Relaxed structures from a DFT study of an adlayer of Cp on Al/Ni-terminated NiAl(110)

They can include metastable forms and reference structures, such as a clean host or a free molecule. Learned potentials proposed many of the starting structures, and made any amorphous part.

A slab (Al56C20H20Ni56), relaxed in rev-vdW-DF2 with the first 56 atoms held:
152
Lattice="14.112 0 0 -4.704 11.6418 0 0 0 25" pbc="T T F"
Ni 0 0 6
Ni 7.056 0 6
Al 4.704 0.832 6
Al 11.76 0.832 6
Ni 2.352 1.663 6
Ni 9.408 1.663 6
Al 0 2.495 6
Al 7.056 2.495 6
Ni 4.704 3.326 6
Ni 11.76 3.326 6
Al 2.352 4.158 6
Al 9.408 4.158 6
Ni 0 4.989 6
Ni 7.056 4.989 6
Al -2.352 5.821 6
Al 4.704 5.821 6
Ni 2.352 6.652 6
Ni 9.408 6.652 6
Al 0 7.484 6
Al 7.056 7.484 6
Ni -2.352 8.316 6
Ni 4.704 8.316 6
Al 2.352 9.147 6
Al 9.408 9.147 6
Ni 0 9.979 6
Ni 7.056 9.979 6
Al -2.352 10.81 6
Al 4.704 10.81 6
Ni 3.528 0 8.037
Ni 10.584 0 8.037
Al 1.176 0.832 8.037
Al 8.232 0.832 8.037
Ni 5.88 1.663 8.037
Ni 12.936 1.663 8.037
Al 3.528 2.495 8.037
Al 10.584 2.495 8.037
Ni 1.176 3.326 8.037
Ni 8.232 3.326 8.037
Al -1.176 4.158 8.037
Al 5.88 4.158 8.037
Ni 3.528 4.989 8.037
Ni 10.584 4.989 8.037
Al 1.176 5.821 8.037
Al 8.232 5.821 8.037
Ni -1.176 6.652 8.037
Ni 5.88 6.652 8.037
Al 3.528 7.484 8.037
Al 10.584 7.484 8.037
Ni 1.176 8.316 8.037
Ni 8.232 8.316 8.037
Al -1.176 9.147 8.037
Al 5.88 9.147 8.037
Ni -3.528 9.979 8.037
Ni 3.528 9.979 8.037
Al 1.176 10.81 8.037
Al 8.232 10.81 8.037
Al 4.691 0.825 10.015
Ni 2.353 1.667 9.992
Al 0.016 2.504 10.004
Al 7.048 2.475 10.045
Al 9.407 4.157 9.996
Ni 9.39 6.687 10.023
Ni 4.713 8.27 10.027
Al 2.35 9.137 10.005
Ni 0.018 9.986 10.008
Al 11.736 0.836 10.08
Ni 9.405 1.647 10.117
Ni 4.706 3.343 10.103
Ni 11.771 3.344 10.052
Al 2.368 4.166 10.089
Ni -0.011 4.996 10.126
Ni 7.02 4.994 10.077
Al -2.332 5.834 10.065
Al 4.702 5.806 10.135
Ni 2.353 6.627 10.088
Al -0.007 7.473 10.079
Al 7.06 7.492 10.091
Ni -2.339 8.333 10.1
Al 9.419 9.165 10.135
Ni 7.096 9.995 10.111
Al -2.355 10.809 10.08
Al 4.709 10.811 10.054
Ni 2.344 11.614 10.052
Ni 9.407 11.63 10.085
Ni 5.82 1.599 11.938
Ni 13.007 1.724 11.91
Ni 8.292 3.302 11.915
Ni 10.546 4.96 11.916
Ni 1.234 8.347 11.948
Ni 3.468 9.949 11.931
Ni 3.576 0.031 11.973
Ni 1.131 3.325 11.962
Al 5.829 9.175 12.016
Ni 10.483 0.032 12.086
Al 1.221 0.872 12.103
Al 3.483 2.468 12.116
Al 8.265 5.767 12.052
Ni -1.184 6.634 12.125
Ni 5.908 6.699 12.142
Al 10.575 7.442 12.056
Al 3.515 7.522 12.103
Al -1.067 9.178 12.091
Al 8.138 0.838 12.208
Al 10.613 2.514 12.188
Al 5.953 4.034 12.169
Al -1.203 4.129 12.228
Ni 3.467 5.005 12.183
Al 1.152 5.823 12.192
Ni 8.22 8.279 12.153
Ni -3.381 9.961 12.164
Al 1.161 10.796 12.205
Al 8.198 10.922 12.157
C 6.15 5.929 14.14
C 3.801 5.992 14.095
C 5.028 6.819 14.079
C 9.208 8.174 14.068
C 10.442 8.999 14.068
C 8.089 9.071 14.136
C -4.064 10.374 14.136
C 5.665 4.548 14.211
C 4.204 4.617 14.177
C 8.583 10.458 14.183
C 10.2 0.281 14.295
C -1.042 6.313 14.299
H 6.078 11.015 14.44
C 8.774 0.327 14.502
H 7.124 6.222 14.534
H 2.885 6.364 14.548
H -1.637 7.21 14.463
H 9.198 7.174 14.507
H 5.033 7.825 14.503
H -2.745 8.655 14.531
C 10.692 1.607 14.566
H 11.747 1.871 14.639
H 3.576 3.827 14.588
H 11.507 4.724 14.578
C -1.548 4.986 14.56
C 0.37 6.271 14.594
H 7.127 8.781 14.562
H -3.42 11.147 14.557
H 3.428 11.09 14.561
H 0.991 7.165 14.657
C 8.417 1.649 14.841
H 6.181 3.797 14.812
H 8.109 11.196 14.835
C 9.595 2.434 14.881
C -0.471 4.169 14.946
H 7.405 1.994 15.037
C 0.704 4.958 14.972
H 9.634 3.5 15.095
H -0.515 3.105 15.17
H 1.691 4.594 15.243

A slab (Al56C20H20Ni56), relaxed in rev-vdW-DF2 with the first 56 atoms held:
152
Lattice="14.112 0 0 -4.704 11.6418 0 0 0 25" pbc="T T F"
Ni 0 0 6
Ni 7.056 0 6
Al 4.704 0.832 6
Al 11.76 0.832 6
Ni 2.352 1.663 6
Ni 9.408 1.663 6
Al 0 2.495 6
Al 7.056 2.495 6
Ni 4.704 3.326 6
Ni 11.76 3.326 6
Al 2.352 4.158 6
Al 9.408 4.158 6
Ni 0 4.989 6
Ni 7.056 4.989 6
Al -2.352 5.821 6
Al 4.704 5.821 6
Ni 2.352 6.652 6
Ni 9.408 6.652 6
Al 0 7.484 6
Al 7.056 7.484 6
Ni -2.352 8.316 6
Ni 4.704 8.316 6
Al 2.352 9.147 6
Al 9.408 9.147 6
Ni 0 9.979 6
Ni 7.056 9.979 6
Al -2.352 10.81 6
Al 4.704 10.81 6
Ni 3.528 0 8.037
Ni 10.584 0 8.037
Al 1.176 0.832 8.037
Al 8.232 0.832 8.037
Ni 5.88 1.663 8.037
Ni 12.936 1.663 8.037
Al 3.528 2.495 8.037
Al 10.584 2.495 8.037
Ni 1.176 3.326 8.037
Ni 8.232 3.326 8.037
Al -1.176 4.158 8.037
Al 5.88 4.158 8.037
Ni 3.528 4.989 8.037
Ni 10.584 4.989 8.037
Al 1.176 5.821 8.037
Al 8.232 5.821 8.037
Ni -1.176 6.652 8.037
Ni 5.88 6.652 8.037
Al 3.528 7.484 8.037
Al 10.584 7.484 8.037
Ni 1.176 8.316 8.037
Ni 8.232 8.316 8.037
Al -1.176 9.147 8.037
Al 5.88 9.147 8.037
Ni -3.528 9.979 8.037
Ni 3.528 9.979 8.037
Al 1.176 10.81 8.037
Al 8.232 10.81 8.037
Al 11.749 0.839 10.041
Ni 2.378 1.639 10.032
Ni 9.404 1.677 10.025
Al 0.001 2.491 10.002
Ni 7.057 4.989 9.976
Al 0 7.486 10.001
Ni -2.377 8.338 10.032
Ni 4.71 8.3 10.025
Al 2.364 9.139 10.041
Al 4.705 10.81 9.993
Ni 7.03 -0.001 10.093
Al 4.715 0.836 10.141
Al 7.035 2.483 10.067
Ni 4.719 3.329 10.096
Ni 11.756 3.341 10.135
Al 2.368 4.175 10.069
Al 9.424 4.165 10.075
Ni 0.001 4.988 10.056
Al 4.69 5.812 10.075
Al 11.746 5.802 10.069
Ni 2.358 6.636 10.135
Ni 9.393 6.649 10.095
Al 7.078 7.495 10.066
Al 9.399 9.141 10.141
Ni 0.016 10.017 10.081
Ni 7.084 9.978 10.093
Al -2.352 10.809 10.104
Ni 9.393 11.602 10.081
Ni 12.936 1.722 11.924
Ni 1.142 3.307 11.925
Ni 8.232 3.304 11.943
Ni -1.14 6.669 11.925
Ni 5.883 6.673 11.943
Ni 1.178 8.254 11.924
Ni 3.585 9.999 11.925
Ni 5.825 11.619 11.926
Al 8.257 0.831 12.101
Al 1.132 0.878 12.057
Al 3.483 2.523 12.068
Al 5.934 4.225 12.101
Ni 3.514 5.021 12.126
Ni 10.603 4.954 12.126
Al 8.182 5.751 12.102
Al 10.631 7.453 12.068
Al -1.129 9.098 12.057
Al 5.857 9.146 12.1
Ni 3.468 0.017 12.157
Ni 5.901 1.763 12.179
Al 10.57 2.429 12.213
Al -1.14 4.172 12.226
Al 1.144 5.804 12.224
Al 3.543 7.548 12.213
Ni 8.213 8.213 12.179
Ni -3.465 9.957 12.157
Al 1.254 10.708 12.184
Al 8.156 10.91 12.184
C 3.692 0.973 14.086
C 4.908 1.823 14.099
C 9.206 8.15 14.098
C 10.422 8.999 14.085
C 6.042 0.955 14.184
C 8.072 9.019 14.184
C -4.118 10.367 14.156
C 8.53 10.409 14.222
C -0.583 11.247 14.156
C 0.881 11.206 14.222
C 10.872 4.609 14.346
C 3.259 5.364 14.342
H 2.747 1.327 14.502
H 4.917 2.82 14.54
C 10.323 3.293 14.532
H 3.829 4.451 14.506
H 10.302 5.523 14.505
C 3.807 6.681 14.526
H 9.196 7.152 14.539
H -2.745 8.644 14.501
H 7.002 1.271 14.591
H 9.257 3.07 14.572
C 12.286 4.501 14.602
C 1.845 5.471 14.603
H 4.873 6.904 14.564
H 7.112 8.703 14.591
H -1.203 10.446 14.559
H -3.497 11.167 14.56
H 1.175 4.619 14.704
H -1.155 5.354 14.703
C 11.381 2.408 14.833
C 2.75 7.566 14.829
H 1.398 10.459 14.827
H 8.014 11.156 14.828
C 12.585 3.155 14.884
C 1.546 6.818 14.884
H 11.28 1.337 15
H 2.851 8.636 14.996
H -0.537 2.746 15.075
H 0.556 7.226 15.078

A slab (Al56C20H20Ni56), relaxed in rev-vdW-DF2 with the first 56 atoms held:
152
Lattice="14.112 0 0 -4.704 11.6418 0 0 0 25" pbc="T T F"
Ni 0 0 6
Ni 7.056 0 6
Al 4.704 0.832 6
Al 11.76 0.832 6
Ni 2.352 1.663 6
Ni 9.408 1.663 6
Al 0 2.495 6
Al 7.056 2.495 6
Ni 4.704 3.326 6
Ni 11.76 3.326 6
Al 2.352 4.158 6
Al 9.408 4.158 6
Ni 0 4.989 6
Ni 7.056 4.989 6
Al -2.352 5.821 6
Al 4.704 5.821 6
Ni 2.352 6.652 6
Ni 9.408 6.652 6
Al 0 7.484 6
Al 7.056 7.484 6
Ni -2.352 8.316 6
Ni 4.704 8.316 6
Al 2.352 9.147 6
Al 9.408 9.147 6
Ni 0 9.979 6
Ni 7.056 9.979 6
Al -2.352 10.81 6
Al 4.704 10.81 6
Ni 3.528 0 8.037
Ni 10.584 0 8.037
Al 1.176 0.832 8.037
Al 8.232 0.832 8.037
Ni 5.88 1.663 8.037
Ni 12.936 1.663 8.037
Al 3.528 2.495 8.037
Al 10.584 2.495 8.037
Ni 1.176 3.326 8.037
Ni 8.232 3.326 8.037
Al -1.176 4.158 8.037
Al 5.88 4.158 8.037
Ni 3.528 4.989 8.037
Ni 10.584 4.989 8.037
Al 1.176 5.821 8.037
Al 8.232 5.821 8.037
Ni -1.176 6.652 8.037
Ni 5.88 6.652 8.037
Al 3.528 7.484 8.037
Al 10.584 7.484 8.037
Ni 1.176 8.316 8.037
Ni 8.232 8.316 8.037
Al -1.176 9.147 8.037
Al 5.88 9.147 8.037
Ni -3.528 9.979 8.037
Ni 3.528 9.979 8.037
Al 1.176 10.81 8.037
Al 8.232 10.81 8.037
Ni 0 0 9.961
Ni 7.056 0 10.036
Al 7.065 2.505 10
Ni 11.748 3.314 10.043
Al 9.413 4.167 10.033
Ni 7.039 5.025 10.042
Al -2.352 5.821 10.019
Ni 2.369 6.617 10.042
Al -0.004 7.475 10.033
Ni -2.34 8.327 10.043
Al 2.343 9.137 10
Al 4.689 0.798 10.079
Al 11.753 0.824 10.058
Ni 2.369 1.672 10.146
Ni 9.432 1.68 10.138
Al 0.022 2.5 10.064
Ni 4.66 3.321 10.076
Al 2.346 4.141 10.141
Ni 0.005 4.96 10.059
Al 4.704 5.821 10.099
Ni 9.403 6.681 10.059
Al 7.062 7.5 10.141
Ni 4.748 8.32 10.076
Al 9.386 9.142 10.064
Ni -0.024 9.961 10.138
Ni 7.039 9.97 10.146
Al -2.345 10.818 10.058
Al 4.72 10.844 10.079
Ni 5.955 1.672 11.904
Ni 12.926 1.692 11.938
Ni 8.24 3.311 11.94
Ni 1.168 8.331 11.94
Ni -3.517 9.949 11.939
Ni 3.453 9.969 11.904
Ni 10.583 5.014 11.951
Ni -1.175 6.627 11.951
Ni 10.604 0.104 12.095
Al 1.107 0.784 12.074
Al 5.913 4.099 12.054
Al -1.239 4.177 12.114
Ni 3.517 5.069 12.15
Al 8.271 5.769 12.086
Al 1.137 5.872 12.086
Ni 5.891 6.572 12.15
Al 3.495 7.543 12.054
Al 10.648 7.464 12.114
Al 8.302 10.858 12.074
Ni -1.196 11.537 12.094
Al 8.212 0.828 12.199
Al 3.602 2.407 12.177
Ni 1.075 3.326 12.175
Ni 8.335 8.315 12.175
Al 5.806 9.234 12.177
Al 1.196 10.814 12.199
Al 10.584 2.583 12.266
Al -1.176 9.059 12.266
C 1.335 4.312 14.101
C 3.689 4.328 14.131
C 2.537 5.181 14.076
C 6.872 6.459 14.076
C 5.72 7.313 14.13
C 8.074 7.328 14.099
C 3.249 2.926 14.199
C 1.78 2.956 14.178
C 6.16 8.715 14.199
C 7.63 8.684 14.177
C 10.506 0.482 14.317
C -1.096 11.159 14.318
H 2.85 0.287 14.448
H 6.56 11.354 14.449
H 4.646 4.648 14.545
H 0.384 4.655 14.511
H 6.893 5.452 14.496
H 2.515 6.189 14.496
H 4.763 6.994 14.545
H 9.024 6.985 14.511
C 9.101 0.288 14.552
H 5.51 0.681 14.566
C 10.769 1.881 14.567
H 1.161 2.157 14.588
H 8.249 9.483 14.587
C -1.359 9.76 14.569
H 3.899 10.961 14.566
C 0.308 11.354 14.552
H 11.766 2.309 14.672
H -2.356 9.332 14.674
C 8.527 1.532 14.89
H 3.775 2.227 14.855
C 9.552 2.507 14.905
C -0.142 9.135 14.907
H 5.635 9.414 14.856
C 0.883 10.11 14.891
H 7.476 1.718 15.094
H 9.423 3.567 15.114
H -0.012 8.075 15.117
H 1.935 9.924 15.095

A slab (Al56C25H25Ni56), relaxed in rev-vdW-DF2 with the first 56 atoms held:
162
Lattice="14.112 0 0 -4.704 11.6418 0 0 0 25" pbc="T T F"
Ni 0 0 6
Ni 7.056 0 6
Al 4.704 0.832 6
Al 11.76 0.832 6
Ni 2.352 1.663 6
Ni 9.408 1.663 6
Al 0 2.495 6
Al 7.056 2.495 6
Ni 4.704 3.326 6
Ni 11.76 3.326 6
Al 2.352 4.158 6
Al 9.408 4.158 6
Ni 0 4.989 6
Ni 7.056 4.989 6
Al -2.352 5.821 6
Al 4.704 5.821 6
Ni 2.352 6.652 6
Ni 9.408 6.652 6
Al 0 7.484 6
Al 7.056 7.484 6
Ni -2.352 8.316 6
Ni 4.704 8.316 6
Al 2.352 9.147 6
Al 9.408 9.147 6
Ni 0 9.979 6
Ni 7.056 9.979 6
Al -2.352 10.81 6
Al 4.704 10.81 6
Ni 3.528 0 8.037
Ni 10.584 0 8.037
Al 1.176 0.832 8.037
Al 8.232 0.832 8.037
Ni 5.88 1.663 8.037
Ni 12.936 1.663 8.037
Al 3.528 2.495 8.037
Al 10.584 2.495 8.037
Ni 1.176 3.326 8.037
Ni 8.232 3.326 8.037
Al -1.176 4.158 8.037
Al 5.88 4.158 8.037
Ni 3.528 4.989 8.037
Ni 10.584 4.989 8.037
Al 1.176 5.821 8.037
Al 8.232 5.821 8.037
Ni -1.176 6.652 8.037
Ni 5.88 6.652 8.037
Al 3.528 7.484 8.037
Al 10.584 7.484 8.037
Ni 1.176 8.316 8.037
Ni 8.232 8.316 8.037
Al -1.176 9.147 8.037
Al 5.88 9.147 8.037
Ni -3.528 9.979 8.037
Ni 3.528 9.979 8.037
Al 1.176 10.81 8.037
Al 8.232 10.81 8.037
Ni 2.366 1.654 10.032
Al 0.009 2.499 9.995
Al 9.411 4.165 9.996
Ni 9.39 6.678 10.015
Al -0.023 7.452 10.042
Ni 4.722 8.291 10.019
Al 2.354 9.147 10
Al 4.714 10.842 10.034
Al 4.689 0.828 10.11
Al 11.728 0.843 10.072
Ni 9.409 1.68 10.087
Al 7.036 2.474 10.086
Ni 4.736 3.337 10.137
Ni 11.763 3.336 10.081
Al 2.373 4.177 10.071
Ni -0.017 4.974 10.108
Ni 7.032 4.991 10.087
Al -2.33 5.822 10.064
Al 4.71 5.817 10.133
Ni 2.354 6.629 10.07
Al 7.066 7.497 10.073
Ni -2.374 8.321 10.051
Al 9.403 9.154 10.109
Ni 0.006 10.009 10.071
Ni 7.099 9.998 10.097
Al -2.369 10.8 10.068
Ni 2.317 11.64 10.11
Ni 9.388 11.619 10.055
Ni 12.978 1.73 11.903
Ni 1.136 3.324 11.947
Ni 8.312 3.345 11.926
Ni 10.558 4.962 11.926
Ni 1.199 8.289 11.892
Ni 3.526 9.981 11.903
Al 1.142 0.875 12.047
Al 10.581 7.423 12.041
Al -1.122 9.086 12.011
Al 5.837 9.201 12.004
Ni 10.503 0.053 12.074
Ni 5.803 1.667 12.142
Al 3.462 2.539 12.066
Al 8.284 5.783 12.06
Ni -1.175 6.614 12.128
Ni 5.944 6.756 12.119
Al 3.506 7.558 12.073
Ni 8.222 8.29 12.139
Ni -3.455 9.908 12.134
Al 8.201 10.92 12.144
Ni -1.277 11.564 12.101
Al 8.2 0.876 12.158
Al 5.976 4.122 12.181
Ni 3.449 5.065 12.186
Al 1.143 5.811 12.158
Al 1.232 10.709 12.195
Al 10.596 2.53 12.269
Al -1.184 4.133 12.251
C 3.476 0.721 14.035
C 4.6 1.678 13.987
C 3.808 6.244 14.048
C 5.076 7.006 14.04
C 10.403 8.957 14.039
C 5.82 0.919 14.128
C 6.15 6.063 14.115
C 9.157 8.151 14.064
C 8.054 9.062 14.137
C -4.089 10.342 14.097
C 5.6 4.703 14.197
C 4.136 4.851 14.157
C 8.56 10.442 14.174
C -0.67 11.052 14.155
C 0.783 11.146 14.247
H 6.148 11.142 14.183
C 10.333 0.456 14.278
C -1.043 6.274 14.303
H 2.505 1.02 14.433
H -1.731 7.112 14.4
H 5.116 8.021 14.44
H 12.055 1.885 14.495
H 4.521 2.638 14.485
H 7.132 6.308 14.521
H 2.902 6.657 14.491
H 9.143 7.148 14.495
H -2.797 8.598 14.519
H -1.225 10.187 14.52
H -3.45 11.102 14.544
H 6.712 1.354 14.559
C 10.982 1.712 14.576
H 3.447 4.149 14.621
H 11.625 4.579 14.551
C -1.451 4.91 14.565
H 7.088 8.787 14.562
C 0.339 6.363 14.691
H 0.901 7.296 14.72
C 8.995 0.551 14.778
H 8.105 11.181 14.838
H 3.593 11.356 14.806
H 6.08 3.973 14.857
H 1.367 10.449 14.851
C -0.34 4.208 15.064
C 0.754 5.099 15.141
C 10.043 2.531 15.236
H -0.312 3.15 15.32
C 8.835 1.82 15.362
H 1.748 4.842 15.498
H 10.209 3.546 15.591
H 7.939 2.208 15.844

A slab (Al56C25H25Ni56), relaxed in rev-vdW-DF2 with the first 56 atoms held:
162
Lattice="14.112 0 0 -4.704 11.6418 0 0 0 25" pbc="T T F"
Ni 0 0 6
Ni 7.056 0 6
Al 4.704 0.832 6
Al 11.76 0.832 6
Ni 2.352 1.663 6
Ni 9.408 1.663 6
Al 0 2.495 6
Al 7.056 2.495 6
Ni 4.704 3.326 6
Ni 11.76 3.326 6
Al 2.352 4.158 6
Al 9.408 4.158 6
Ni 0 4.989 6
Ni 7.056 4.989 6
Al -2.352 5.821 6
Al 4.704 5.821 6
Ni 2.352 6.652 6
Ni 9.408 6.652 6
Al 0 7.484 6
Al 7.056 7.484 6
Ni -2.352 8.316 6
Ni 4.704 8.316 6
Al 2.352 9.147 6
Al 9.408 9.147 6
Ni 0 9.979 6
Ni 7.056 9.979 6
Al -2.352 10.81 6
Al 4.704 10.81 6
Ni 3.528 0 8.037
Ni 10.584 0 8.037
Al 1.176 0.832 8.037
Al 8.232 0.832 8.037
Ni 5.88 1.663 8.037
Ni 12.936 1.663 8.037
Al 3.528 2.495 8.037
Al 10.584 2.495 8.037
Ni 1.176 3.326 8.037
Ni 8.232 3.326 8.037
Al -1.176 4.158 8.037
Al 5.88 4.158 8.037
Ni 3.528 4.989 8.037
Ni 10.584 4.989 8.037
Al 1.176 5.821 8.037
Al 8.232 5.821 8.037
Ni -1.176 6.652 8.037
Ni 5.88 6.652 8.037
Al 3.528 7.484 8.037
Al 10.584 7.484 8.037
Ni 1.176 8.316 8.037
Ni 8.232 8.316 8.037
Al -1.176 9.147 8.037
Al 5.88 9.147 8.037
Ni -3.528 9.979 8.037
Ni 3.528 9.979 8.037
Al 1.176 10.81 8.037
Al 8.232 10.81 8.037
Ni 2.364 1.655 10.034
Al 0.008 2.504 9.995
Al 9.41 4.164 9.995
Ni 9.387 6.678 10.019
Al -0.023 7.458 10.039
Ni 4.717 8.287 10.019
Al 2.355 9.148 9.994
Al 4.715 10.839 10.037
Ni 7.025 0 10.12
Al 4.689 0.832 10.11
Al 11.73 0.845 10.072
Ni 9.404 1.672 10.104
Al 7.036 2.474 10.089
Ni 4.736 3.337 10.138
Ni 11.765 3.338 10.056
Al 2.371 4.176 10.076
Ni -0.01 4.986 10.115
Ni 7.027 4.995 10.081
Al -2.331 5.825 10.06
Al 4.705 5.816 10.133
Ni 2.347 6.627 10.081
Al 7.063 7.499 10.067
Ni -2.375 8.319 10.054
Al 9.4 9.156 10.107
Ni 0.012 10.018 10.066
Ni 7.095 10.007 10.104
Al -2.372 10.803 10.064
Ni 9.385 11.624 10.063
Ni 12.98 1.736 11.91
Ni 8.317 3.343 11.928
Ni 10.561 4.973 11.926
Ni 1.202 8.298 11.885
Ni 3.518 9.972 11.901
Al 1.141 0.879 12.05
Ni 1.127 3.329 11.955
Al 10.577 7.431 12.044
Al -1.122 9.103 11.994
Al 5.834 9.197 11.999
Ni 10.506 0.052 12.089
Al 3.458 2.545 12.067
Al 8.282 5.781 12.055
Ni -1.181 6.64 12.122
Ni 5.945 6.747 12.114
Al 3.506 7.555 12.079
Ni 8.213 8.285 12.131
Ni -3.458 9.909 12.131
Al 8.197 10.919 12.148
Ni -1.283 11.569 12.098
Al 8.199 0.875 12.183
Ni 5.8 1.663 12.151
Al 10.611 2.544 12.216
Al -1.198 4.141 12.212
Al 5.977 4.118 12.178
Ni 3.444 5.068 12.192
Al 1.131 5.812 12.194
Al 1.229 10.711 12.2
C 3.456 0.717 14.031
C 4.579 1.675 13.987
C 3.823 6.241 14.045
C 5.095 6.996 14.036
C 9.145 8.13 14.048
C 10.393 8.935 14.025
C 5.8 0.918 14.133
C 6.164 6.045 14.107
C 8.043 9.042 14.123
C -4.097 10.321 14.091
C -0.689 11.048 14.149
C 5.606 4.687 14.192
C 4.143 4.845 14.154
C 8.552 10.422 14.168
C 0.763 11.142 14.249
C 10.331 0.253 14.276
C -0.963 6.502 14.285
H 2.484 1.014 14.428
H 12.165 1.547 14.446
H -1.466 7.454 14.447
H 5.141 8.008 14.441
H 6.041 10.895 14.385
C 11.081 1.46 14.517
H 4.499 2.633 14.491
H 7.148 6.284 14.511
H 2.933 6.654 14.515
H 9.132 7.128 14.483
H -2.817 8.571 14.516
H -1.246 10.184 14.515
H -3.458 11.075 14.548
C 8.966 0.544 14.646
H 6.675 1.35 14.598
H 3.456 4.154 14.637
H 11.458 5.064 14.561
C -1.581 5.238 14.594
C 0.441 6.35 14.595
H 7.081 8.765 14.555
H 1.122 7.198 14.653
H 3.495 11.42 14.748
H 8.102 11.148 14.849
H 6.076 3.961 14.863
H 1.34 10.449 14.865
C 10.193 2.447 14.983
C -0.584 4.345 15.019
C 0.655 5.034 15.035
C 8.904 1.88 15.077
H 10.448 3.47 15.242
H -0.728 3.3 15.284
H 1.607 4.601 15.333
H 8.023 2.424 15.414

A slab (Al56C25H25Ni56), relaxed in rev-vdW-DF2 with the first 56 atoms held:
162
Lattice="14.112 0 0 -4.704 11.6418 0 0 0 25" pbc="T T F"
Ni 0 0 6
Ni 7.056 0 6
Al 4.704 0.832 6
Al 11.76 0.832 6
Ni 2.352 1.663 6
Ni 9.408 1.663 6
Al 0 2.495 6
Al 7.056 2.495 6
Ni 4.704 3.326 6
Ni 11.76 3.326 6
Al 2.352 4.158 6
Al 9.408 4.158 6
Ni 0 4.989 6
Ni 7.056 4.989 6
Al -2.352 5.821 6
Al 4.704 5.821 6
Ni 2.352 6.652 6
Ni 9.408 6.652 6
Al 0 7.484 6
Al 7.056 7.484 6
Ni -2.352 8.316 6
Ni 4.704 8.316 6
Al 2.352 9.147 6
Al 9.408 9.147 6
Ni 0 9.979 6
Ni 7.056 9.979 6
Al -2.352 10.81 6
Al 4.704 10.81 6
Ni 3.528 0 8.037
Ni 10.584 0 8.037
Al 1.176 0.832 8.037
Al 8.232 0.832 8.037
Ni 5.88 1.663 8.037
Ni 12.936 1.663 8.037
Al 3.528 2.495 8.037
Al 10.584 2.495 8.037
Ni 1.176 3.326 8.037
Ni 8.232 3.326 8.037
Al -1.176 4.158 8.037
Al 5.88 4.158 8.037
Ni 3.528 4.989 8.037
Ni 10.584 4.989 8.037
Al 1.176 5.821 8.037
Al 8.232 5.821 8.037
Ni -1.176 6.652 8.037
Ni 5.88 6.652 8.037
Al 3.528 7.484 8.037
Al 10.584 7.484 8.037
Ni 1.176 8.316 8.037
Ni 8.232 8.316 8.037
Al -1.176 9.147 8.037
Al 5.88 9.147 8.037
Ni -3.528 9.979 8.037
Ni 3.528 9.979 8.037
Al 1.176 10.81 8.037
Al 8.232 10.81 8.037
Ni 2.361 1.652 10.02
Al 0.021 2.5 10
Al 7.065 2.481 10.021
Al 9.413 4.155 9.995
Ni 9.388 6.681 10.02
Ni 4.709 8.268 10.024
Al 2.358 9.138 9.997
Al 4.677 0.804 10.07
Al 11.742 0.835 10.072
Ni 9.412 1.643 10.116
Ni 4.715 3.338 10.083
Ni 11.777 3.34 10.054
Al 2.374 4.162 10.083
Ni -0.003 4.988 10.12
Ni 7.021 4.995 10.074
Al -2.327 5.828 10.062
Al 4.7 5.804 10.135
Ni 2.35 6.628 10.087
Al -0.01 7.46 10.062
Al 7.055 7.489 10.083
Ni -2.364 8.329 10.067
Al 9.406 9.158 10.122
Ni 0.039 9.998 10.054
Ni 7.088 9.994 10.114
Al -2.335 10.813 10.106
Al 4.708 10.812 10.053
Ni 2.339 11.612 10.063
Ni 9.412 11.62 10.072
Ni 5.886 1.64 11.899
Ni 13.001 1.728 11.905
Ni 8.292 3.302 11.911
Ni 10.555 4.96 11.917
Ni 1.226 8.359 11.919
Ni 3.463 9.947 11.928
Ni 1.149 3.315 11.959
Al 8.271 5.759 12.049
Al 10.577 7.433 12.049
Al -1.098 9.117 12.007
Al 5.819 9.171 12.013
Ni 10.502 0.03 12.074
Al 1.182 0.865 12.079
Al 3.512 2.475 12.093
Ni -1.176 6.624 12.126
Ni 5.908 6.695 12.137
Al 3.507 7.527 12.105
Ni 8.201 8.257 12.14
Ni -3.427 9.935 12.14
Al 8.198 10.915 12.146
Al 8.169 0.838 12.206
Al 10.618 2.523 12.183
Al 5.957 4.047 12.169
Al -1.185 4.127 12.223
Ni 3.468 5.009 12.182
Al 1.155 5.822 12.191
Ni -1.138 11.631 12.166
Al 1.194 10.818 12.374
C 9.161 8.135 14.046
C 10.396 8.963 14.035
C 6.152 5.93 14.146
C 3.804 6.013 14.089
C 5.038 6.829 14.08
C 8.041 9.029 14.121
C -4.119 10.341 14.102
C 4.196 4.634 14.174
C 5.655 4.555 14.217
C 8.529 10.416 14.166
C 10.278 0.258 14.265
C -0.995 6.365 14.297
H -1.588 10.311 14.332
C -0.858 11.117 14.292
H 6.07 10.946 14.425
C 8.867 0.432 14.501
C 10.892 1.537 14.511
H 11.966 1.713 14.547
H 7.13 6.215 14.533
H 2.891 6.388 14.544
H 9.161 7.137 14.487
H -1.566 7.279 14.453
H 5.047 7.837 14.497
H -2.809 8.613 14.531
H 3.557 3.853 14.583
H 11.518 4.821 14.573
C -1.532 5.055 14.576
C 0.414 6.293 14.602
H 7.084 8.735 14.555
H -3.498 11.113 14.554
H 3.458 11.248 14.578
H 2.55 1.266 14.739
H 1.056 7.173 14.659
C 0.521 10.85 14.706
C 3.531 0.793 14.784
C 8.635 1.782 14.834
C 9.876 2.461 14.836
H 6.168 3.79 14.801
H 0.942 9.847 14.791
H 8.066 11.146 14.834
H 7.666 2.232 15.031
C -0.48 4.221 14.987
C 0.713 4.982 15.011
H 10.008 3.517 15.054
H -0.554 3.163 15.232
H 1.69 4.601 15.297
C 5.671 0.33 15.429
C 4.655 1.303 15.45
H 6.636 0.424 15.919
H 4.726 2.282 15.921
